Relaxed structures from a DFT study of these cases:
- cleavage on the (0001) plane of BN (P63/mmc); layered hexagonal structure
- the (0001) surface of BN (P63/mmc); layered hexagonal structure, cut between atomic planes 3.26 Å apart, with B and N outermost on both sides

They can include metastable forms, forms that only their symmetry keeps from distorting, and reference structures, such as a clean host or a free molecule. Many lattices were held, and may come from another functional. Learned potentials proposed many of the starting structures, and made any amorphous part.

The crystal (BN), relaxed in r2SCAN+rVV10 with the lattice free:
{"group": "P6_3/mmc", "cell": {"a": 2.499, "c": 6.526}, "sites": [["B", "2c", "1/3", "2/3", 0.25], ["N", "2d", "1/3", "2/3", 0.75]]}

A slab (6 B and 6 N atoms), relaxed in r2SCAN+rVV10 with the first 4 atoms held:
12
Lattice="2.4991 0 0 1.2496 2.1643 0 0 0 28.8" pbc="T T F"
N 1.249 0.723 12.777
B 2.499 1.444 12.777
B 1.249 0.723 16.04
N 2.499 1.444 16.04
N 1.234 0.714 6.226
B 2.483 1.435 6.228
B 1.242 0.719 9.508
N 2.492 1.44 9.508
N 1.256 0.727 19.309
B 2.505 1.448 19.309
B 1.264 0.732 22.589
N 2.514 1.453 22.591

The crystal (BN), relaxed in rev-vdW-DF2 with the lattice free:
{"group": "P6_3/mmc", "cell": {"a": 2.511, "c": 6.542}, "sites": [["B", "2c", "1/3", "2/3", 0.25], ["N", "2d", "1/3", "2/3", 0.75]]}

The crystal (BN), relaxed in optB88-vdW with the lattice free:
{"group": "P6_3/mmc", "cell": {"a": 2.511, "c": 6.591}, "sites": [["B", "2c", "1/3", "2/3", 0.25], ["N", "2d", "1/3", "2/3", 0.75]]}

A slab (12 B and 12 N atoms), relaxed in r2SCAN+rVV10 with the first 8 atoms held:
24
Lattice="2.4991 0 0 0 4.3286 0 0 0 28.8" pbc="T T F"
N 1.249 0.722 12.775
B 0 1.443 12.775
N 0 2.886 12.775
B 1.249 3.608 12.775
B 1.249 0.722 16.038
N 0 1.443 16.038
B 0 2.886 16.038
N 1.249 3.608 16.038
N 1.257 0.698 6.199
B 0.008 1.419 6.2
N 0.008 2.862 6.199
B 1.257 3.583 6.2
B 1.243 0.737 9.499
N 2.492 1.458 9.498
B 2.492 2.901 9.499
N 1.243 3.623 9.498
N 1.256 0.707 19.316
B 0.006 1.428 19.315
N 0.006 2.871 19.316
B 1.256 3.593 19.315
B 1.241 0.746 22.614
N 2.491 1.468 22.615
B 2.491 2.911 22.614
N 1.241 3.632 22.615
